Relaxed surfaces of In7Sn2 (P-31m)

Miller indices refer to the conventional cell with roughly a = 5.9 Å, c = 8.1 Å. A slab's termination, or an adsorbate's site, needn't be the most stable one. Unless it was free, the lattice is the bulk crystal's, which may come from another functional.

A (0001) slab with O added as an adsorbate (In7OSn2), relaxed in RPBE with the first 6 atoms held:
10
Lattice="5.968 0 0 -2.984 5.1685 0 0 0 19.9518" pbc="T T F"
In 3.962 0 5.958
In 1.003 1.738 5.958
In -1.981 3.431 5.958
In 0 0 8.726
Sn 2.984 1.723 8.726
Sn 0 3.446 8.726
O 2.98 5.161 11.032
In 4.871 1.891 11.63
In 1.882 3.26 11.618
In -0.798 5.164 11.63

A (0001) slab with CO added as an adsorbate (CIn7OSn2), relaxed in RPBE with the first 6 atoms held:
11
Lattice="5.968 0 0 -2.984 5.1685 0 0 0 19.9518" pbc="T T F"
In 3.962 0 5.958
In 1.003 1.738 5.958
In -1.981 3.431 5.958
In 0 0 8.726
Sn 2.984 1.723 8.726
Sn 0 3.446 8.726
In 2.01 0.003 11.465
In -1 1.74 11.468
In 1.984 3.432 11.463
C 0.547 2.988 16.089
O 0.532 4.013 16.587
